Relaxed structures from a DFT study of these cases:
- Sn on Zn's site with added H near the interface of amorphous Al2O3 on amorphous InGaZn4O7
- Sn on Zn's site near the interface of amorphous Al2O3 on amorphous InGaZn4O7

They can include metastable forms and reference structures, such as a clean host or a free molecule. Learned potentials proposed many of the starting structures, and made any amorphous part.

A periodic cell (Al52Ga11In11O155SnZn43), relaxed in r2SCAN:
273
Lattice="11 0 0 0 11 0 0 0 25.5228" pbc="T T T"
Al 3.61 1.347 0.031
Zn 3.548 4.381 0.049
Zn 0.541 1.318 0.231
O 5.497 3.879 0.156
O 8.552 7.753 0.173
Al 10.67 4.564 0.344
Zn 2.225 6.975 0.403
Zn 10.5 7.886 0.442
Zn 5.074 8.631 0.402
Ga 6.626 0.493 0.513
O 6.995 9.724 0.6
In 7.549 5.805 0.673
O 3.19 8.845 0.793
Zn 8.603 2.297 1.422
O 2.98 5.588 1.439
O 5.997 7.197 1.432
O 3.941 1.875 1.682
O 10.399 1.535 1.834
O 7.724 3.965 2.049
O 6.854 1.365 2.115
O 10.837 4.458 2.131
O 0.868 7.593 2.066
In 7.74 8.44 2.15
In 5.667 3.182 2.279
Zn 4.458 6.494 2.386
O 8.667 6.568 2.53
Zn 1.344 5.673 2.588
Zn 2.35 8.894 2.647
Zn 10.693 10.893 2.836
Ga 3.046 0.955 3.038
O 9.532 9.335 3.031
O 1.663 10.687 3.025
Zn 0.326 2.768 3.168
O 4.868 4.856 3.338
Zn 10.518 7.672 3.515
In 8.935 4.796 3.61
O 3.795 7.894 3.611
O 6.968 9.561 3.71
O 4.424 10.951 3.745
Zn 6.356 0.573 3.816
O 2.156 2.437 3.785
O 5.402 2.452 4.435
Zn 5.201 9.018 4.41
O 1.92 5.475 4.457
O 10.184 3.363 4.701
In 3.398 3.859 4.702
Ga 8.671 10 4.69
O 10.303 0.158 4.832
Zn 5.75 5.785 4.819
O 0.994 8.423 4.797
O 9.931 6.384 5.023
Zn 2.635 7.273 5.082
O 7.563 4.998 5.247
Zn 1.11 10.393 5.181
O 7.679 0.462 5.358
Zn 4.38 0.718 5.586
O 6.406 7.404 5.571
In 0.339 4.845 5.776
Zn 9.457 1.633 5.891
Ga 8.177 6.842 5.896
O 8.916 8.709 6.032
O 2.538 0.379 6.099
O 4.671 4.702 6.095
In 6.465 3.273 6.159
O 4.977 9.808 6.194
In 10.873 8.055 6.557
O 1.88 3.639 6.66
O 3.333 7.71 6.829
Zn 6.601 10.82 6.865
Zn 1.536 1.712 6.958
O 5.46 1.495 7.077
O 8.235 2.535 7.147
Zn 5.383 8.127 7.181
Zn 3.026 9.689 7.253
O 0.587 6.254 7.449
O 0.949 9.594 7.399
O 10.743 1.539 7.585
O 8.667 6.726 7.748
Zn 4.669 5.135 7.972
O 6.219 4.009 8.227
Zn 2.37 6.848 8.224
O 6.711 9.644 8.387
Zn 4.229 1.24 8.546
Zn 9.706 2.924 8.525
Ga 1.983 3.881 8.52
O 5.644 6.761 8.552
Zn 0.11 10.876 8.558
Zn 6.976 2.288 8.725
Zn 7.295 5.558 8.729
In 8.373 8.561 8.831
O 2.588 2.181 8.927
Zn 10.247 5.737 8.866
O 3.901 10.347 8.905
O 3.127 5.161 9.165
O 0.391 4.062 9.418
O 8.782 4.53 9.471
O 9.57 10.111 9.642
O 5.681 1.402 9.938
O 2.395 7.758 9.878
O 8.574 2.031 10.044
Zn 5.707 10.26 10.039
O 1.207 0.018 10.212
O 10.489 7.059 10.381
Zn 5.496 7.324 10.361
O 7.573 7.282 10.428
In 2.879 9.667 10.622
Ga 8.587 0.339 10.741
In 2.162 1.749 10.981
Ga 8.391 3.619 11.117
Ga 1.19 7.261 11.115
Zn 3.5 5.106 11.196
O 4.774 8.876 11.25
Zn 10.882 10.075 11.319
O 7.168 10.418 11.333
Ga 5.406 2.445 11.4
O 6.589 3.884 11.4
Zn 0.409 4.414 11.363
O 3.728 3.204 11.613
O 3.462 0.332 11.836
Sn 8.973 6.94 11.753
O 9.576 4.96 11.938
O 4.948 6.183 11.929
O 1.164 8.843 12.046
O 1.725 5.748 12.083
O 9.752 0.361 12.173
O 0.686 2.671 12.155
O 9.342 8.632 12.741
Zn 6.359 5.254 12.809
O 8.466 2.628 12.887
Zn 4.711 7.884 12.968
Zn 7.659 9.682 13.006
Ga 10.182 1.923 13.104
O 5.622 1.611 13.158
Al 4.094 0.523 13.438
O 7.997 6.265 13.576
Zn 0.062 8.616 13.693
Zn 9.624 5.205 13.941
O 2.989 7.524 13.874
Zn 4.285 3.24 14.035
Al 1.992 6.049 14.032
Ga 7.107 2.397 14.119
O 6.346 8.356 14.086
Zn 1.555 2.671 14.157
O 2.712 4.405 14.24
O 0.177 6.675 14.197
O 3.173 1.638 14.336
O 4.223 9.969 14.348
O 0.212 1.195 14.383
O 10.528 3.676 14.437
O 6.198 4.064 14.353
O 7.198 10.672 14.621
O 1.253 9.619 14.867
Al 7.548 7.364 14.994
Al 2.865 8.898 14.962
Al 5.782 9.781 15.275
Al 0.368 10.992 15.571
O 7.811 1.9 15.772
O 9.058 7.806 15.837
O 9.709 10.403 15.947
Al 8.138 0.191 15.991
O 4.319 5.685 16.006
O 1.77 5.985 15.957
Al 0.149 6.721 16.035
O 4.585 3.239 16.149
Al 2.948 4.421 16.146
Al 5.875 4.768 16.067
Al 10.772 3.757 16.153
O 6.785 6.374 16.196
O 1.494 3.229 16.275
O 5.316 0.144 16.57
O 10.081 5.408 16.568
O 3.189 8.385 16.604
O 6.415 8.898 16.69
O 7.383 4.16 16.993
Al 9.724 8.957 16.98
O 0.868 0.538 17.083
Al 4.822 1.777 17.105
O 0.325 8.184 17.071
O 9.837 2.865 17.273
Al 3.513 6.476 17.424
Al 7.944 2.529 17.543
Al 1.613 1.982 17.558
Al 8.552 5.349 17.562
O 7.736 0.029 17.73
Al 6.413 7.449 17.793
Al 1.917 8.635 17.845
O 3.28 1.515 17.945
O 3.044 4.719 17.93
Al 6.087 10.249 17.999
O 6.151 2.328 18.198
O 5.03 6.523 18.43
O 7.782 6.6 18.551
O 2.416 7.179 18.634
O 9.463 9.428 18.671
O 2.219 10.03 18.835
O 1.083 2.932 18.941
O 8.758 1.907 19.121
Al 10.184 3.065 19.129
O 9.171 4.579 19.11
O 5.95 8.803 19.061
O 5.096 0.128 19.345
Al 8.936 0.144 19.258
Al 3.335 0.328 19.265
Al 2.5 4.182 19.501
Al 5.736 3.083 19.722
O 6.453 4.68 20.05
O 3.937 3.096 20.098
O 1.116 5.292 20.072
Al 5.184 5.913 20.087
O 0.718 8.406 20.131
Al 9.99 8.502 20.069
Al 8.17 5.622 20.166
O 10.664 0.254 20.257
Al 2.01 6.952 20.343
Al 1.173 10.139 20.426
O 9.315 6.996 20.469
O 3.556 5.567 20.631
Al 5.027 8.629 20.572
O 7.744 10.784 20.558
O 2.439 0.411 20.793
Al 6.103 0.337 20.906
O 10.514 3.025 20.955
O 3.296 8.326 20.977
O 5.903 2.067 21.152
O 5.851 7.145 21.183
Al 0.555 4.359 21.431
O 9.518 9.185 21.649
Al 10.732 1.422 21.679
O 5.287 9.96 21.67
Al 4.248 2.624 21.849
O 2.176 3.753 22.033
O 8.36 5.544 22.029
O 1.82 6.635 22.144
Al 9.017 7.292 22.2
Al 8.394 10.468 22.235
O 0.939 10.061 22.357
O 9.218 1.117 22.521
Al 3.274 5.326 22.515
Al 2.34 0.31 22.59
O 3.957 1.132 22.761
O 4.707 4.082 22.801
Al 2.962 8.061 22.759
O 1.059 1.609 22.927
O 6.819 0.317 22.974
O 10.773 4.806 22.967
O 7.619 7.945 23.003
Al 5.966 7.213 23.092
O 4.203 6.821 23.152
Al 8.94 4.572 23.347
O 10.428 7.486 23.277
O 7.537 3.371 23.389
Al 10.606 9.303 23.386
Al 5.053 10.542 23.397
Al 7.883 1.653 23.55
O 3.245 9.833 23.489
Al 0.813 6.348 23.672
Al 1.633 3.253 23.774
O 8.95 9.942 23.902
Al 6.025 4.212 24
O 2.265 5.078 24.083
O 5.743 8.859 24.11
O 6.531 5.873 24.203
O 1.933 7.851 24.238
Al 7.689 8.883 24.572
O 3.026 2.731 24.731
Al 2.109 9.561 25.023
O 5.036 0.401 25.079
O 0.39 3.144 25.107
O 9.061 4.719 25.124
O 0.286 9.528 25.09
O 7.996 1.464 25.272
O 0.329 6.132 25.428
O 2.164 0.321 25.482

A periodic cell (Al52Ga11In11O155SnZn43, charge +1, net moment 1 μB), relaxed in r2SCAN:
273
Lattice="11 0 0 0 11 0 0 0 25.5228" pbc="T T T"
Al 3.618 1.352 0.035
Zn 3.56 4.385 0.044
Zn 0.548 1.321 0.215
O 5.51 3.888 0.161
O 8.556 7.756 0.183
Al 10.679 4.571 0.347
Zn 2.251 6.962 0.375
Zn 10.512 7.894 0.421
Zn 5.085 8.64 0.397
Ga 6.638 0.502 0.513
O 7.002 9.732 0.602
In 7.557 5.819 0.661
O 3.201 8.84 0.792
Zn 8.61 2.318 1.409
O 2.991 5.592 1.442
O 6.015 7.202 1.441
O 3.95 1.888 1.688
O 10.408 1.556 1.835
O 6.867 1.377 2.117
O 7.741 3.992 2.053
O 10.843 4.471 2.139
O 0.87 7.602 2.072
In 7.742 8.455 2.148
In 5.686 3.198 2.269
Zn 4.463 6.51 2.379
Zn 1.351 5.692 2.575
O 8.709 6.605 2.572
Zn 2.35 8.896 2.626
Zn 10.677 10.906 2.811
Ga 3.048 0.966 3.027
O 9.529 9.354 3.03
O 1.66 10.695 3.025
Zn 0.33 2.781 3.167
O 4.88 4.876 3.334
Zn 10.492 7.665 3.49
In 8.94 4.812 3.621
O 3.798 7.907 3.611
O 6.962 9.576 3.708
Zn 6.342 0.603 3.826
O 2.159 2.437 3.801
O 4.41 10.974 3.774
O 5.437 2.482 4.41
Zn 5.211 9.016 4.413
O 1.931 5.48 4.451
O 10.194 3.383 4.71
In 3.417 3.865 4.672
Ga 8.664 10.01 4.682
O 10.298 0.17 4.826
Zn 5.755 5.787 4.823
O 0.988 8.429 4.797
O 9.944 6.387 5.06
Zn 2.638 7.286 5.073
Zn 1.113 10.398 5.098
O 7.572 5.013 5.264
O 7.673 0.464 5.369
Zn 4.33 0.658 5.622
O 6.4 7.405 5.585
In 0.358 4.853 5.763
Zn 9.446 1.618 5.907
Ga 8.172 6.856 5.912
O 8.914 8.711 6.013
O 2.482 0.323 6.133
O 4.66 4.7 6.089
In 6.456 3.268 6.155
O 4.968 9.789 6.2
In 10.859 8.042 6.537
O 1.845 3.624 6.665
O 3.315 7.692 6.835
Zn 6.586 10.816 6.863
Zn 1.516 1.695 6.974
O 5.422 1.49 7.056
O 8.226 2.534 7.149
Zn 5.363 8.125 7.193
Zn 2.964 9.652 7.292
O 0.567 6.235 7.449
O 0.922 9.487 7.518
O 10.721 1.512 7.599
O 8.668 6.767 7.773
Zn 4.66 5.137 7.968
O 6.211 4.012 8.214
Zn 2.34 6.845 8.231
O 6.694 9.644 8.389
Zn 9.699 2.904 8.541
Ga 1.971 3.869 8.521
Zn 4.218 1.229 8.55
O 5.645 6.758 8.558
Zn 0.095 10.852 8.572
Zn 6.968 2.298 8.731
Zn 7.288 5.558 8.738
O 2.563 2.161 8.91
Zn 10.237 5.734 8.877
In 8.332 8.56 8.89
O 3.879 10.336 8.908
O 3.113 5.154 9.149
O 0.376 4.055 9.412
O 8.773 4.523 9.464
O 9.546 10.1 9.65
O 5.675 1.4 9.93
O 2.402 7.733 9.894
O 8.559 2.029 10.046
Zn 5.682 10.26 10.046
O 1.19 0.012 10.223
O 10.476 7.054 10.39
Zn 5.472 7.314 10.367
O 7.564 7.259 10.453
In 2.861 9.655 10.633
Ga 8.57 0.339 10.75
In 2.152 1.738 10.98
Ga 8.374 3.617 11.121
Ga 1.179 7.258 11.123
Zn 3.484 5.101 11.197
O 4.762 8.87 11.251
Zn 10.866 10.082 11.345
O 7.161 10.39 11.318
Ga 5.388 2.447 11.394
O 6.572 3.889 11.387
Zn 0.395 4.404 11.364
O 3.704 3.195 11.558
O 3.463 0.326 11.826
Sn 8.972 6.931 11.776
O 9.563 4.954 11.937
O 4.933 6.177 11.929
O 1.155 8.842 12.044
O 0.672 2.665 12.14
O 1.71 5.736 12.07
O 9.731 0.368 12.178
O 9.339 8.636 12.728
Zn 6.339 5.247 12.814
O 8.454 2.63 12.876
Zn 4.705 7.881 12.976
Zn 7.646 9.678 13.007
O 5.616 1.613 13.144
Ga 10.174 1.931 13.116
Al 4.095 0.512 13.431
O 7.991 6.264 13.571
Zn 0.054 8.614 13.7
O 2.974 7.515 13.862
Zn 9.603 5.184 13.954
Al 1.976 6.038 14.024
Ga 7.102 2.392 14.117
Zn 4.292 3.227 14.08
O 6.348 8.354 14.082
Zn 1.56 2.659 14.158
O 2.713 4.396 14.225
O 0.15 6.667 14.164
O 3.176 1.628 14.33
O 4.222 9.958 14.342
O 0.227 1.174 14.359
O 10.511 3.648 14.428
O 6.197 4.062 14.354
O 7.191 10.678 14.613
O 1.25 9.607 14.867
Al 7.548 7.366 14.999
Al 2.862 8.884 14.961
Al 5.78 9.78 15.278
Al 0.367 10.986 15.567
O 7.814 1.899 15.763
O 9.078 7.796 15.822
O 1.731 5.968 15.923
O 9.705 10.395 15.935
Al 8.137 0.19 15.984
O 4.31 5.687 16.001
Al 0.115 6.724 16.012
Al 10.766 3.746 16.147
Al 2.926 4.437 16.141
Al 5.87 4.767 16.075
O 4.586 3.238 16.155
O 6.782 6.372 16.193
O 1.49 3.224 16.265
O 10.061 5.394 16.538
O 5.317 0.138 16.568
O 3.19 8.369 16.6
O 6.442 8.898 16.683
O 7.378 4.154 16.996
Al 9.726 8.955 16.979
O 0.862 0.539 17.077
Al 4.824 1.774 17.111
O 0.324 8.174 17.066
O 9.834 2.858 17.271
Al 3.534 6.479 17.437
Al 7.942 2.52 17.546
Al 1.612 1.979 17.555
Al 8.553 5.337 17.562
O 7.741 0.042 17.726
Al 6.425 7.449 17.795
Al 1.915 8.627 17.843
O 3.279 1.513 17.943
O 3.035 4.729 17.922
Al 6.096 10.251 17.998
O 6.152 2.324 18.202
O 5.048 6.512 18.431
O 7.796 6.6 18.544
O 2.429 7.179 18.637
O 9.463 9.43 18.667
O 2.219 10.027 18.827
O 1.085 2.936 18.935
O 8.759 1.911 19.128
Al 10.188 3.064 19.13
O 9.182 4.581 19.108
O 5.95 8.801 19.053
O 5.099 0.126 19.341
Al 8.942 0.148 19.261
Al 3.337 0.323 19.259
Al 2.502 4.184 19.494
Al 5.742 3.088 19.724
O 3.942 3.106 20.094
O 6.465 4.683 20.055
O 1.125 5.291 20.076
Al 5.195 5.915 20.094
O 0.721 8.405 20.126
Al 9.992 8.505 20.067
Al 8.181 5.622 20.166
O 10.669 0.253 20.256
Al 2.017 6.953 20.344
Al 1.178 10.137 20.42
O 9.317 7 20.471
O 3.565 5.575 20.635
Al 5.03 8.636 20.572
O 7.746 10.784 20.557
O 2.444 0.412 20.787
Al 6.105 0.342 20.899
O 10.524 3.024 20.957
O 3.299 8.334 20.978
O 5.902 2.07 21.153
O 5.857 7.153 21.185
Al 0.566 4.357 21.433
Al 10.739 1.421 21.68
O 9.525 9.188 21.651
O 5.292 9.967 21.67
Al 4.247 2.632 21.847
O 2.188 3.753 22.042
O 8.371 5.545 22.033
O 1.826 6.639 22.146
Al 9.023 7.294 22.202
Al 8.397 10.471 22.235
O 0.948 10.061 22.354
O 9.225 1.117 22.521
Al 3.283 5.333 22.516
Al 2.347 0.312 22.583
O 3.96 1.139 22.764
O 4.713 4.087 22.806
Al 2.966 8.07 22.757
O 1.064 1.608 22.936
O 6.826 0.321 22.981
O 10.786 4.806 22.973
O 7.626 7.946 23.009
Al 5.971 7.221 23.091
O 4.208 6.831 23.157
Al 8.953 4.572 23.347
O 10.431 7.49 23.286
O 7.547 3.375 23.394
Al 10.612 9.31 23.38
Al 5.06 10.554 23.396
Al 7.891 1.657 23.548
O 3.25 9.843 23.495
Al 0.816 6.351 23.668
Al 1.639 3.256 23.776
O 8.957 9.945 23.904
Al 6.035 4.216 23.998
O 2.275 5.086 24.09
O 5.752 8.867 24.111
O 6.533 5.88 24.208
O 1.935 7.862 24.236
Al 7.695 8.888 24.57
O 3.028 2.734 24.739
Al 2.117 9.568 25.023
O 5.045 0.409 25.085
O 0.396 3.15 25.114
O 9.069 4.726 25.129
O 0.293 9.541 25.089
O 8.009 1.471 25.274
O 0.341 6.137 25.432
O 2.175 0.32 25.516

A periodic cell (Al52Ga11In11O155SnZn43, charge +2), relaxed in r2SCAN:
273
Lattice="11 0 0 0 11 0 0 0 25.5228" pbc="T T T"
O 2.188 0.326 0.029
Al 3.628 1.362 0.044
Zn 3.576 4.393 0.044
Zn 0.557 1.329 0.203
O 5.528 3.908 0.17
O 8.563 7.761 0.196
Zn 2.289 6.947 0.337
Al 10.688 4.586 0.353
Zn 10.527 7.908 0.41
Zn 5.098 8.656 0.394
Ga 6.653 0.515 0.515
In 7.558 5.832 0.645
O 7.01 9.744 0.607
O 3.213 8.838 0.792
Zn 8.621 2.341 1.401
O 3.003 5.602 1.449
O 6.031 7.212 1.449
O 3.962 1.908 1.698
O 10.421 1.583 1.842
O 6.882 1.393 2.122
O 7.761 4.021 2.06
O 0.869 7.622 2.085
In 7.748 8.472 2.148
O 10.848 4.492 2.151
In 5.708 3.218 2.262
Zn 4.47 6.534 2.374
Zn 1.356 5.725 2.564
O 8.741 6.648 2.623
Zn 2.351 8.906 2.607
Zn 10.671 10.927 2.796
Ga 3.053 0.983 3.022
O 9.529 9.384 3.03
O 1.663 10.71 3.028
Zn 0.34 2.804 3.168
O 4.896 4.901 3.331
Zn 10.476 7.678 3.482
In 8.951 4.834 3.631
O 3.801 7.925 3.612
O 6.958 9.591 3.709
O 4.404 0.003 3.8
Zn 6.334 0.63 3.833
O 2.167 2.449 3.817
O 5.468 2.516 4.395
O 1.945 5.492 4.447
Zn 5.221 9.021 4.414
In 3.44 3.882 4.64
O 10.209 3.41 4.719
Ga 8.659 10.025 4.675
O 10.296 0.189 4.827
Zn 5.765 5.795 4.828
O 0.983 8.44 4.81
O 9.959 6.39 5.098
Zn 2.641 7.308 5.068
Zn 1.111 10.408 5.055
O 7.584 5.03 5.281
O 7.669 0.471 5.378
O 6.399 7.409 5.602
Zn 4.294 0.617 5.654
In 0.38 4.869 5.755
Zn 9.439 1.609 5.925
Ga 8.171 6.873 5.927
O 8.918 8.715 5.99
O 4.652 4.705 6.086
O 2.442 0.289 6.165
In 6.454 3.27 6.155
O 4.968 9.78 6.203
In 10.849 8.037 6.535
O 1.813 3.622 6.677
O 3.302 7.689 6.842
Zn 6.578 10.816 6.862
O 5.399 1.491 7.044
Zn 1.505 1.691 6.992
O 8.222 2.54 7.153
Zn 5.353 8.131 7.205
Zn 2.918 9.631 7.326
O 0.558 6.225 7.455
O 10.709 1.5 7.614
O 0.898 9.415 7.607
O 8.675 6.81 7.797
Zn 4.657 5.144 7.965
O 6.211 4.022 8.205
Zn 2.323 6.85 8.241
O 6.683 9.644 8.388
Ga 1.965 3.868 8.528
Zn 4.212 1.228 8.556
Zn 9.697 2.896 8.558
O 5.649 6.762 8.566
Zn 0.087 10.841 8.585
Zn 6.963 2.313 8.738
Zn 7.287 5.565 8.75
O 2.549 2.155 8.899
Zn 10.233 5.739 8.891
In 8.302 8.567 8.95
O 3.864 10.335 8.912
O 3.108 5.156 9.138
O 0.368 4.057 9.412
O 8.77 4.521 9.458
O 9.534 10.1 9.654
O 5.674 1.403 9.926
O 2.409 7.722 9.909
O 8.548 2.032 10.049
Zn 5.664 10.265 10.05
O 1.182 0.013 10.232
O 10.469 7.055 10.403
Zn 5.456 7.309 10.376
O 7.563 7.236 10.476
In 2.852 9.652 10.645
Ga 8.561 0.344 10.755
In 2.146 1.735 10.983
Ga 8.364 3.62 11.128
Ga 1.173 7.263 11.131
Zn 3.475 5.103 11.203
O 4.758 8.87 11.253
O 7.167 10.356 11.295
Ga 5.379 2.454 11.393
O 6.561 3.9 11.375
Zn 0.385 4.403 11.37
Zn 10.86 10.096 11.369
O 3.691 3.194 11.516
O 3.468 0.328 11.82
Sn 8.977 6.926 11.802
O 9.553 4.952 11.939
O 4.924 6.178 11.932
O 1.151 8.849 12.044
O 0.663 2.664 12.129
O 1.701 5.732 12.06
O 9.716 0.379 12.182
O 9.338 8.646 12.719
Zn 6.324 5.247 12.821
O 8.446 2.635 12.87
Zn 4.702 7.883 12.987
Zn 7.636 9.68 13.007
O 5.617 1.615 13.131
Ga 10.17 1.943 13.128
Al 4.099 0.509 13.427
O 7.988 6.267 13.572
Zn 0.049 8.62 13.708
O 2.962 7.514 13.853
Zn 9.584 5.168 13.972
Al 1.962 6.035 14.019
Ga 7.098 2.391 14.118
Zn 4.296 3.225 14.114
O 0.128 6.665 14.134
O 6.351 8.357 14.078
Zn 1.565 2.653 14.165
O 2.712 4.395 14.213
O 0.243 1.16 14.338
O 3.184 1.628 14.324
O 4.222 9.953 14.339
O 10.501 3.628 14.422
O 6.196 4.063 14.355
O 7.186 10.688 14.606
O 1.249 9.603 14.868
Al 7.548 7.375 15.009
Al 2.86 8.877 14.961
Al 5.781 9.786 15.282
Al 0.367 10.986 15.564
O 7.818 1.905 15.757
O 9.098 7.792 15.813
O 1.697 5.961 15.896
O 9.704 10.394 15.926
Al 8.138 0.195 15.981
O 4.302 5.694 15.998
Al 0.084 6.734 15.994
Al 10.764 3.743 16.144
Al 2.908 4.456 16.139
Al 5.866 4.771 16.085
O 4.591 3.244 16.164
O 6.78 6.375 16.191
O 1.488 3.224 16.258
O 10.043 5.388 16.511
O 5.32 0.139 16.569
O 3.192 8.363 16.599
O 6.471 8.903 16.677
O 7.375 4.153 17.001
Al 9.73 8.96 16.982
O 0.858 0.546 17.072
Al 4.827 1.776 17.119
O 0.324 8.171 17.064
O 9.834 2.858 17.273
Al 3.551 6.488 17.448
Al 1.613 1.982 17.555
Al 7.943 2.518 17.551
Al 8.554 5.332 17.565
O 7.747 0.06 17.725
Al 6.436 7.455 17.799
Al 1.914 8.626 17.845
O 3.279 1.516 17.943
O 3.026 4.743 17.915
Al 6.106 10.259 18
O 6.155 2.326 18.209
O 5.064 6.507 18.432
O 7.809 6.606 18.54
O 2.441 7.186 18.642
O 9.465 9.439 18.668
O 2.22 10.032 18.822
O 1.089 2.944 18.931
O 5.949 8.805 19.047
O 8.763 1.921 19.137
Al 10.193 3.069 19.134
O 9.194 4.589 19.109
O 5.103 0.13 19.339
Al 8.95 0.158 19.266
Al 3.34 0.324 19.257
Al 2.503 4.191 19.487
Al 5.749 3.099 19.728
O 3.946 3.123 20.093
O 6.476 4.692 20.062
O 1.135 5.296 20.082
Al 5.205 5.923 20.102
O 0.725 8.411 20.125
Al 9.996 8.514 20.069
Al 8.193 5.628 20.168
O 10.675 0.26 20.259
Al 2.025 6.96 20.348
Al 1.185 10.142 20.419
O 9.318 7.012 20.474
O 3.574 5.59 20.642
Al 5.034 8.65 20.572
O 7.75 10.791 20.56
O 2.45 0.42 20.786
Al 6.108 0.353 20.895
O 10.536 3.031 20.963
O 3.302 8.349 20.981
O 5.901 2.079 21.157
O 5.862 7.169 21.189
Al 0.578 4.362 21.439
Al 10.747 1.426 21.684
O 9.533 9.197 21.657
O 5.297 9.98 21.673
Al 4.245 2.646 21.848
O 8.385 5.552 22.038
O 2.199 3.761 22.055
O 1.831 6.648 22.151
Al 9.029 7.303 22.205
Al 8.401 10.479 22.238
O 0.958 10.067 22.355
O 9.232 1.124 22.525
Al 3.292 5.348 22.519
Al 2.355 0.321 22.581
O 3.963 1.153 22.771
O 4.719 4.099 22.812
Al 2.969 8.086 22.756
O 1.07 1.613 22.95
O 6.833 0.331 22.992
O 10.8 4.811 22.983
O 7.634 7.952 23.016
Al 5.975 7.237 23.09
O 4.212 6.849 23.165
Al 8.967 4.578 23.349
O 10.434 7.5 23.297
O 7.558 3.386 23.401
Al 10.618 9.322 23.378
Al 5.069 10.572 23.398
Al 7.9 1.666 23.55
O 3.257 9.859 23.505
Al 0.818 6.361 23.667
Al 1.647 3.267 23.784
O 8.963 9.954 23.91
Al 6.045 4.227 23.994
O 2.289 5.103 24.102
O 5.763 8.881 24.115
O 6.534 5.893 24.21
O 1.935 7.879 24.236
Al 7.702 8.898 24.572
O 3.033 2.744 24.753
Al 2.125 9.581 25.028
O 5.056 0.423 25.096
O 0.404 3.162 25.125
O 9.078 4.738 25.136
O 0.3 9.562 25.093
O 8.024 1.485 25.279
O 0.355 6.15 25.441
